Relaxed structures from a DFT study of interstitial H in amorphous InGaZnO4 of low density (5.24 g/cm³)

They can include metastable forms and reference structures, such as a clean host or a free molecule. Learned potentials proposed many of the starting structures, and made any amorphous part.

A periodic cell (Ga24HIn24O96Zn24, charge -1), relaxed in r2SCAN:
169
Lattice="13.4899 0 0 0 13.4899 0 0 0 13.4899" pbc="T T T"
O 11.753 0.205 0.006
Ga 0.181 4.162 0.037
In 4.889 2.858 0.104
O 10.08 11.157 0.275
O 7.203 9.506 0.512
O 5.638 0.833 0.599
O 9.499 2.801 0.587
O 2.993 2.186 0.845
Ga 7.745 7.524 0.781
O 7.952 5.625 0.876
In 7.614 2.058 0.977
Zn 7.59 12.653 0.955
O 2.655 6.65 1.427
O 0.559 9.268 1.379
In 3.869 0.246 1.608
O 10.878 4.921 1.582
Zn 0.813 6.167 1.599
O 8.744 0.476 1.652
O 6.167 3.365 1.74
Ga 12.426 8.493 1.746
Zn 10.705 0.475 1.831
O 0.695 4.131 1.788
O 3.213 10.352 1.944
Ga 7.131 10.747 2.133
Ga 10.283 10.934 2.117
Ga 10.129 3.358 2.231
Zn 2.135 8.715 2.287
O 12.869 6.927 2.614
O 11.344 2.108 2.731
In 7.096 4.983 2.711
O 7.819 7.71 2.657
O 11.137 9.371 2.661
In 1.866 2.734 2.751
O 5.436 6.407 2.761
O 11.191 12.34 2.848
O 8.744 10.359 2.941
O 2.492 0.752 3.058
Ga 11.479 5.808 3.057
O 5.799 9.786 3.051
O 8.635 3.521 3.239
In 3.487 5.929 3.341
Ga 6.137 7.981 3.413
Ga 4.251 10.809 3.39
O 4.564 12.649 3.358
Zn 9.466 8.552 3.516
O 3.357 3.858 3.624
O 2.786 7.816 3.792
Ga 12.233 2.696 4.249
O 10.426 6.858 4.194
O 0.516 2.204 4.263
O 11.974 4.535 4.33
Ga 3.584 0.34 4.476
Zn 11.921 11.806 4.484
O 7.374 5.385 4.751
O 3.501 10.427 4.991
Zn 8.621 3.729 5.12
O 5.727 8.012 5.246
O 4.418 1.731 5.307
Zn 3.497 8.535 5.398
O 0.101 12.196 5.431
Ga 3.921 3.556 5.487
O 3.837 5.586 5.464
Zn 8.848 6.532 5.485
O 8.73 8.739 5.504
O 11.787 1.465 5.557
In 0.371 0.735 5.763
O 11.385 10.62 5.901
Zn 2.138 11.478 5.864
In 11.69 6.002 6.023
O 2.706 13.318 6.014
In 5.772 5.884 6.148
O 9.865 4.953 6.162
Ga 7.099 8.615 6.393
O 5.575 3.838 6.484
Ga 10.222 9.359 6.535
O 2.43 3.627 6.617
O 8.755 2.588 6.661
Zn 2.079 5.659 6.654
O 0.082 5.863 6.75
Zn 10.412 1.425 6.862
O 2.716 7.652 6.871
O 7.452 6.857 7.042
O 10.993 7.773 7.032
Zn 13.042 10.956 7.003
Zn 4.278 0.803 7.069
O 1.413 10.436 7.261
O 6.147 0.679 7.624
O 0.558 1.443 7.644
In 6.846 2.694 7.66
O 6.473 9.608 7.747
Ga 9.769 4.116 7.828
Ga 1.793 8.803 7.923
Ga 1.961 2.593 8.044
O 9.533 10.112 8.088
O 10.224 0.056 8.164
O 10.976 2.761 8.44
Zn 10.517 11.747 8.351
O 3.444 1.635 8.605
O 8.059 4.314 8.62
O 10.812 5.509 8.613
Zn 13.448 6.394 8.568
O 5.176 6.644 8.55
O 2.116 5.677 8.718
O 0.248 8.308 8.74
Zn 5.07 8.83 8.801
O 12.311 11.174 8.76
Zn 10.495 7.432 8.887
Zn 12.877 2.186 9.013
In 7.197 6.242 9.09
Ga 6.857 0.036 9.189
Ga 3.5 6.678 9.285
O 3.177 8.616 9.347
In 7.943 9.715 9.41
O 1.067 3.121 9.562
O 5.842 3.105 9.587
O 8.681 7.624 9.617
O 7.6 11.927 9.622
O 8.068 1.391 9.667
In 10.168 1.207 9.935
Ga 4.574 1.876 10.027
In 12.753 9.69 10.048
Zn 11.232 4.563 10.207
O 5.368 0.206 10.328
O 13.053 5.607 10.328
O 6.239 8.785 10.327
O 12.162 1.278 10.585
In 7.735 3.272 10.626
In 1.497 4.846 10.598
O 11.222 8.32 10.591
O 9.868 3.231 11.031
O 7.56 5.466 11.06
O 2.957 6.423 11.127
Zn 2.304 8.441 11.163
O 10.042 12.895 11.215
Ga 8.406 12.063 11.294
Zn 9.05 6.807 11.382
O 8.679 10.239 11.389
O 0.456 8.597 11.486
O 3.893 1.998 11.751
O 10.695 5.797 11.772
In 12.48 7.019 11.883
O 12.08 10.801 11.938
Ga 12.52 1.439 12.346
In 5.826 9.105 12.267
In 5.339 13.08 12.299
O 1.609 3.81 12.397
In 10.337 9.389 12.391
O 1.524 10.967 12.415
O 5.109 11.017 12.441
O 0.863 0.997 12.506
O 7.419 12.936 12.529
Ga 2.281 2.144 12.59
O 6.893 3.032 12.586
O 3.633 8.684 12.608
Ga 11.104 12.249 12.585
Zn 1.431 12.759 12.554
O 12.273 3.168 12.925
In 6.608 5.188 12.868
In 10.376 4.198 12.961
O 4.593 4.796 12.98
O 8.997 7.862 12.975
Zn 0.063 9.815 13.033
In 3.763 6.642 13.18
O 0.1 5.956 13.261
O 6.001 7.255 13.279
O 3.33 12.87 13.304
In 3.312 10.66 13.417
O 11.879 8.405 13.455
H 7.925 9.894 13.477

A periodic cell (Ga24HIn24O96Zn24, charge -1), relaxed in HSE06:
169
Lattice="13.4899 0 0 0 13.4899 0 0 0 13.4899" pbc="T T T"
O 11.777 0.187 0.002
Ga 0.176 4.146 0.028
In 4.887 2.869 0.08
O 10.09 11.149 0.287
O 7.21 9.507 0.511
O 5.627 0.845 0.568
O 9.458 2.84 0.57
O 2.998 2.2 0.83
Ga 7.739 7.529 0.766
O 7.91 5.635 0.872
Zn 7.63 12.645 0.945
In 7.598 2.055 0.952
O 2.66 6.631 1.424
O 0.538 9.278 1.381
In 3.878 0.271 1.597
O 8.751 0.502 1.628
O 10.861 4.915 1.587
Zn 0.816 6.146 1.582
O 6.157 3.344 1.73
Ga 12.418 8.482 1.735
Zn 10.714 0.464 1.842
O 0.705 4.108 1.77
O 3.202 10.343 1.966
Ga 7.149 10.746 2.15
Ga 10.286 10.924 2.126
Ga 10.101 3.356 2.213
Zn 2.105 8.731 2.312
O 12.868 6.917 2.589
O 7.827 7.731 2.635
O 11.319 2.117 2.725
In 7.083 4.959 2.684
O 11.135 9.36 2.652
In 1.869 2.738 2.757
O 5.441 6.405 2.785
O 11.197 12.325 2.857
Ga 11.487 5.8 3.047
O 5.8 9.786 3.037
O 8.757 10.366 2.971
O 2.536 0.783 3.06
O 8.618 3.508 3.227
In 3.487 5.935 3.335
O 4.57 12.653 3.331
Ga 6.159 7.986 3.401
Ga 4.262 10.816 3.388
Zn 9.472 8.546 3.518
O 3.329 3.878 3.635
O 2.705 7.774 3.803
O 0.494 2.175 4.235
Ga 12.223 2.704 4.227
O 10.454 6.851 4.197
O 11.988 4.538 4.323
Ga 3.624 0.351 4.472
Zn 11.935 11.78 4.489
O 7.409 5.394 4.702
O 3.51 10.405 4.974
Zn 8.627 3.724 5.105
O 5.753 8.009 5.225
O 4.425 1.749 5.314
Zn 3.454 8.517 5.379
O 0.102 12.216 5.445
O 11.761 1.492 5.548
Ga 3.921 3.567 5.489
O 3.861 5.596 5.451
Zn 8.871 6.531 5.488
O 8.734 8.71 5.522
In 0.301 0.747 5.753
O 11.405 10.591 5.905
Zn 2.194 11.475 5.902
In 5.811 5.869 6.037
In 11.695 6.002 6.008
O 2.809 13.278 6.015
O 9.879 4.944 6.159
Ga 7.097 8.595 6.402
O 5.594 3.854 6.462
Ga 10.228 9.347 6.54
O 2.447 3.652 6.628
O 8.733 2.587 6.65
Zn 2.085 5.677 6.68
O 0.066 5.864 6.757
Zn 10.381 1.423 6.86
O 2.708 7.661 6.882
O 7.411 6.822 7.032
O 10.98 7.753 7.031
Zn 13.065 10.949 7.013
Zn 4.291 0.768 7.073
O 1.434 10.434 7.271
O 6.161 0.688 7.642
O 0.578 1.44 7.614
In 6.831 2.699 7.646
Ga 9.764 4.108 7.824
O 6.485 9.584 7.753
Ga 1.806 8.807 7.95
Ga 1.973 2.592 8.031
O 9.533 10.11 8.079
O 10.242 0.055 8.169
Zn 10.528 11.74 8.348
O 10.97 2.757 8.428
O 3.45 1.637 8.599
O 8.053 4.291 8.614
O 10.763 5.506 8.629
Zn 13.453 6.419 8.567
O 2.126 5.7 8.748
O 5.189 6.693 8.711
O 0.244 8.329 8.739
O 12.318 11.159 8.767
Zn 10.456 7.426 8.885
Zn 5.089 8.822 8.851
Zn 12.885 2.171 8.993
In 7.199 6.202 9.071
Ga 6.862 0.049 9.208
Ga 3.496 6.689 9.361
O 3.162 8.62 9.377
In 7.946 9.738 9.409
O 1.059 3.138 9.524
O 5.857 3.076 9.578
O 8.633 7.624 9.607
O 7.62 11.946 9.617
O 8.085 1.377 9.709
In 10.179 1.209 9.931
Ga 4.574 1.867 10.024
In 12.729 9.675 10.051
Zn 11.217 4.576 10.21
O 5.365 0.2 10.346
O 13.045 5.617 10.325
O 6.233 8.963 10.374
O 12.164 1.291 10.578
In 7.739 3.259 10.625
In 1.472 4.843 10.588
O 11.211 8.306 10.591
O 9.869 3.231 11.026
O 7.563 5.45 11.049
O 2.915 6.424 11.173
Zn 2.289 8.465 11.192
O 10.051 12.924 11.24
Ga 8.429 12.074 11.282
Zn 9.042 6.805 11.372
O 8.753 10.265 11.351
O 0.431 8.598 11.485
O 3.884 2.034 11.735
O 10.69 5.792 11.786
In 12.47 7.015 11.886
O 12.072 10.796 11.94
Ga 12.53 1.421 12.338
In 5.799 9.126 12.305
In 5.348 13.06 12.307
O 1.581 3.798 12.369
In 10.339 9.384 12.392
O 1.536 10.959 12.421
O 0.875 0.994 12.476
O 5.098 11.026 12.542
Zn 1.458 12.758 12.537
O 7.417 12.907 12.52
Ga 2.281 2.148 12.584
O 6.882 3.045 12.575
O 3.623 8.69 12.635
Ga 11.103 12.241 12.591
In 6.605 5.198 12.843
O 12.271 3.141 12.937
In 10.397 4.178 12.946
O 4.605 4.813 12.993
O 8.985 7.87 12.959
Zn 0.055 9.82 13.028
In 3.76 6.647 13.185
O 0.068 5.935 13.258
O 5.994 7.264 13.264
O 3.326 12.877 13.319
O 11.867 8.395 13.449
H 7.932 9.891 13.483
In 3.291 10.664 13.454

A periodic cell (Ga24HIn24O96Zn24, charge -1), relaxed in r2SCAN:
169
Lattice="13.4899 0 0 0 13.4899 0 0 0 13.4899" pbc="T T T"
Ga 0.11 4.124 0.027
O 11.605 8.255 0.052
In 5.175 2.752 0.202
O 10.14 11.22 0.3
Zn 8.249 12.274 0.505
O 5.595 0.676 0.628
O 9.345 2.546 0.572
O 7.251 10.603 0.635
H 9.105 1.004 0.872
O 3.07 2.193 0.86
O 7.867 5.606 0.936
Ga 7.64 7.421 0.862
O 9.191 0.171 1.427
O 0.504 9.147 1.369
In 3.77 0.19 1.526
O 10.666 4.755 1.621
O 2.539 6.595 1.553
Zn 0.705 6.06 1.678
Ga 12.359 8.405 1.736
Zn 11.173 0.372 1.808
O 0.603 4.038 1.786
O 3.22 10.433 1.805
Zn 2.337 8.659 1.905
O 6.001 3.113 2.098
Ga 9.965 3.109 2.177
Ga 10.402 10.982 2.163
Ga 7.368 10.11 2.359
O 7.741 8.232 2.507
O 12.732 6.84 2.638
O 11.374 2.062 2.708
In 1.855 2.678 2.695
In 7.042 4.76 2.713
O 5.553 6.344 2.72
O 11.079 9.332 2.66
O 11.542 12.24 2.819
In 6.991 1.299 2.857
O 2.407 0.68 3.019
Ga 11.333 5.693 3.019
O 8.859 10.755 3.126
O 5.741 9.882 3.18
O 8.567 3.268 3.333
In 3.572 5.828 3.251
Ga 4.135 10.863 3.334
O 4.528 12.672 3.329
Ga 5.519 8.043 3.433
O 3.574 8.024 3.487
O 3.274 3.823 3.641
Zn 9.519 8.562 3.593
Ga 12.236 2.688 4.226
O 10.32 6.801 4.154
O 0.523 2.215 4.266
O 11.943 4.516 4.331
Ga 3.543 0.355 4.436
Zn 12.052 11.726 4.533
O 7.428 5.344 4.701
O 3.332 10.45 4.912
Zn 8.656 3.72 5.165
O 4.38 1.748 5.274
O 5.684 7.993 5.295
O 3.822 5.625 5.38
Zn 3.372 8.579 5.352
O 11.787 1.459 5.538
Ga 3.884 3.569 5.472
Zn 8.845 6.509 5.516
O 8.723 8.792 5.48
O 0.135 12.204 5.555
In 0.378 0.762 5.773
O 11.477 10.54 5.912
Zn 2.108 11.511 5.939
In 5.793 5.886 6.032
In 11.7 5.961 5.994
O 2.709 13.347 6.011
O 9.878 4.937 6.201
O 5.559 3.865 6.427
Ga 7.074 8.619 6.36
Ga 10.241 9.345 6.524
O 8.747 2.572 6.696
O 2.458 3.691 6.668
Zn 2.054 5.673 6.708
O 2.519 7.676 6.73
Zn 10.409 1.422 6.84
O 0.044 5.804 6.813
O 7.451 6.852 6.996
O 10.94 7.715 6.993
Zn 4.25 0.813 7.053
Zn 13.074 10.939 7.108
O 1.45 10.445 7.37
O 6.125 0.701 7.585
O 0.576 1.488 7.64
In 6.82 2.716 7.622
O 6.434 9.57 7.741
Ga 9.777 4.115 7.872
Ga 1.765 8.771 7.976
O 10.251 0.057 8.15
Ga 1.979 2.619 8.071
O 9.578 10.109 8.068
O 10.984 2.752 8.4
Zn 10.538 11.757 8.368
O 3.443 1.637 8.62
O 8.054 4.329 8.62
Zn 13.362 6.367 8.62
O 5.176 6.696 8.616
O 10.807 5.502 8.684
O 2.104 5.748 8.775
O 0.191 8.282 8.761
O 12.294 11.135 8.84
Zn 10.474 7.421 8.873
Zn 12.873 2.255 8.973
Zn 5.084 8.841 8.968
Ga 6.84 0.069 9.148
In 7.199 6.26 9.051
In 7.937 9.72 9.303
Ga 3.537 6.647 9.399
O 3.134 8.564 9.397
O 7.672 11.957 9.44
O 5.832 3.107 9.511
O 1.052 3.18 9.553
O 8.675 7.649 9.575
O 8.077 1.378 9.683
In 10.189 1.241 9.901
Ga 4.588 1.882 10.042
In 12.698 9.619 10.108
O 5.393 0.214 10.337
Zn 11.177 4.603 10.316
O 12.996 5.605 10.409
O 6.326 8.874 10.411
O 12.195 1.286 10.527
In 7.685 3.282 10.609
In 1.467 4.872 10.636
O 11.117 8.278 10.658
O 9.841 3.217 10.984
O 7.53 5.571 11.032
Ga 8.494 12.135 11.071
O 10.172 12.858 11.145
O 3.022 6.372 11.214
Zn 2.208 8.338 11.239
O 8.65 10.295 11.336
Zn 9.023 6.866 11.382
O 0.343 8.514 11.547
O 3.987 2.146 11.762
O 10.541 5.747 11.928
In 12.35 6.973 11.984
O 12.084 10.696 12.006
O 5.18 10.928 12.218
Ga 12.656 1.439 12.256
O 1.547 10.962 12.294
In 5.444 13.021 12.314
O 0.997 1.04 12.405
O 1.581 3.837 12.426
In 10.258 9.417 12.45
In 6.691 9.466 12.355
Zn 1.507 12.768 12.42
O 7.529 12.942 12.35
O 6.815 3.264 12.484
Ga 11.217 12.236 12.534
Ga 2.396 2.228 12.617
In 6.538 5.309 12.798
O 12.227 3.12 12.881
O 8.585 8.111 12.901
In 10.216 3.993 12.987
O 3.068 8.581 12.98
Zn 0.184 9.809 13.058
In 3.423 10.625 13.228
O 3.362 12.813 13.182
O 0.003 5.925 13.335
In 3.801 6.699 13.288
O 11.988 0.137 13.419
O 4.643 4.867 13.443
O 5.99 7.552 13.361

A periodic cell (Ga24HIn24O96Zn24, charge -1), relaxed in HSE06:
169
Lattice="13.4899 0 0 0 13.4899 0 0 0 13.4899" pbc="T T T"
Ga 0.109 4.111 0.013
O 11.602 8.259 0.048
In 5.179 2.771 0.198
O 10.155 11.21 0.31
Zn 8.255 12.277 0.51
O 5.568 0.701 0.591
O 9.348 2.551 0.56
O 7.274 10.591 0.644
O 3.067 2.21 0.848
Ga 7.65 7.437 0.842
H 9.125 0.997 0.877
O 7.85 5.624 0.922
O 9.228 0.163 1.412
O 0.486 9.153 1.372
In 3.776 0.217 1.516
O 10.659 4.745 1.63
O 2.544 6.585 1.552
Zn 0.707 6.045 1.657
Ga 12.349 8.401 1.733
Zn 11.196 0.354 1.813
O 0.613 4.022 1.765
O 3.215 10.418 1.814
Zn 2.316 8.658 1.908
O 5.985 3.148 2.095
Ga 9.957 3.097 2.167
Ga 10.395 10.979 2.175
Ga 7.382 10.096 2.365
O 7.799 8.238 2.481
O 12.733 6.831 2.618
O 11.359 2.053 2.713
In 1.85 2.679 2.697
In 7.056 4.773 2.686
O 5.554 6.354 2.741
O 11.067 9.324 2.657
O 11.557 12.217 2.825
In 6.957 1.337 2.927
O 2.438 0.706 3.015
Ga 11.351 5.676 3.016
O 8.847 10.795 3.126
In 3.578 5.818 3.239
O 5.737 9.866 3.152
O 8.564 3.273 3.321
Ga 4.139 10.867 3.328
O 4.522 12.673 3.307
Ga 5.472 8.05 3.443
O 3.546 8.005 3.496
Zn 9.53 8.521 3.586
O 3.238 3.836 3.65
O 0.505 2.178 4.245
Ga 12.228 2.68 4.218
O 10.361 6.782 4.17
O 11.957 4.507 4.331
Ga 3.564 0.361 4.431
Zn 12.078 11.694 4.535
O 7.468 5.359 4.659
O 3.336 10.444 4.899
Zn 8.67 3.725 5.153
O 4.379 1.762 5.275
O 5.697 7.991 5.287
Zn 3.33 8.579 5.348
O 3.855 5.622 5.356
O 11.772 1.47 5.544
Ga 3.886 3.579 5.471
Zn 8.868 6.513 5.537
O 8.727 8.764 5.487
O 0.145 12.213 5.564
In 0.333 0.762 5.769
In 5.832 5.868 5.935
O 11.494 10.513 5.916
In 11.699 5.961 5.979
Zn 2.136 11.512 5.955
O 2.772 13.321 6.006
O 9.891 4.93 6.207
O 5.582 3.873 6.404
Ga 7.073 8.602 6.366
Ga 10.243 9.337 6.526
O 8.728 2.575 6.685
O 2.472 3.709 6.675
Zn 2.04 5.677 6.731
O 2.498 7.675 6.736
Zn 10.383 1.419 6.845
O 0.022 5.811 6.817
O 7.417 6.824 6.989
O 10.922 7.7 6.99
Zn 4.264 0.792 7.054
Zn 13.092 10.922 7.118
O 1.467 10.436 7.37
O 6.14 0.71 7.598
O 0.594 1.483 7.617
In 6.812 2.723 7.612
O 6.446 9.555 7.744
Ga 9.773 4.11 7.876
Ga 1.771 8.77 7.995
Ga 1.987 2.619 8.06
O 9.568 10.113 8.056
O 10.26 0.057 8.162
O 10.976 2.749 8.399
Zn 10.545 11.753 8.361
O 3.451 1.644 8.612
O 8.049 4.314 8.62
Zn 13.355 6.388 8.621
O 10.772 5.499 8.699
O 5.186 6.731 8.748
O 2.11 5.761 8.795
O 0.185 8.3 8.763
O 12.293 11.116 8.843
Zn 10.438 7.414 8.868
Zn 12.88 2.231 8.959
In 7.197 6.234 9.041
Zn 5.098 8.84 9
Ga 6.845 0.078 9.163
In 7.938 9.741 9.305
Ga 3.526 6.66 9.449
O 3.121 8.57 9.416
O 7.685 11.972 9.445
O 5.848 3.083 9.504
O 1.043 3.197 9.517
O 8.637 7.651 9.562
O 8.087 1.366 9.722
In 10.192 1.243 9.904
Ga 4.588 1.878 10.038
In 12.672 9.607 10.114
O 5.389 0.211 10.344
Zn 11.162 4.614 10.323
O 12.99 5.616 10.409
O 6.331 8.988 10.433
O 12.191 1.292 10.524
In 7.685 3.272 10.614
In 1.445 4.869 10.623
O 11.104 8.268 10.661
O 9.835 3.216 10.985
O 7.531 5.567 11.025
Ga 8.501 12.144 11.077
O 2.98 6.374 11.241
O 10.165 12.884 11.176
Zn 2.189 8.354 11.263
O 8.681 10.309 11.332
Zn 9.019 6.866 11.374
O 0.318 8.515 11.547
O 3.98 2.166 11.746
O 10.539 5.737 11.941
In 12.338 6.97 11.989
O 12.069 10.696 11.998
Ga 12.668 1.424 12.248
O 5.17 10.939 12.281
O 1.553 10.953 12.304
In 5.437 13.018 12.316
O 1.009 1.04 12.377
O 1.56 3.826 12.396
In 6.695 9.497 12.373
Zn 1.528 12.767 12.41
O 7.512 12.912 12.356
O 6.8 3.285 12.472
In 10.258 9.42 12.453
Ga 11.212 12.233 12.544
Ga 2.398 2.234 12.608
In 6.541 5.322 12.783
O 12.231 3.097 12.883
O 8.596 8.116 12.885
In 10.233 3.975 12.979
O 3.073 8.582 12.991
Zn 0.17 9.815 13.054
O 3.354 12.809 13.205
O 13.47 5.907 13.328
In 3.794 6.704 13.285
In 3.411 10.625 13.251
O 12.022 0.118 13.414
O 4.654 4.891 13.421
O 6.003 7.569 13.352
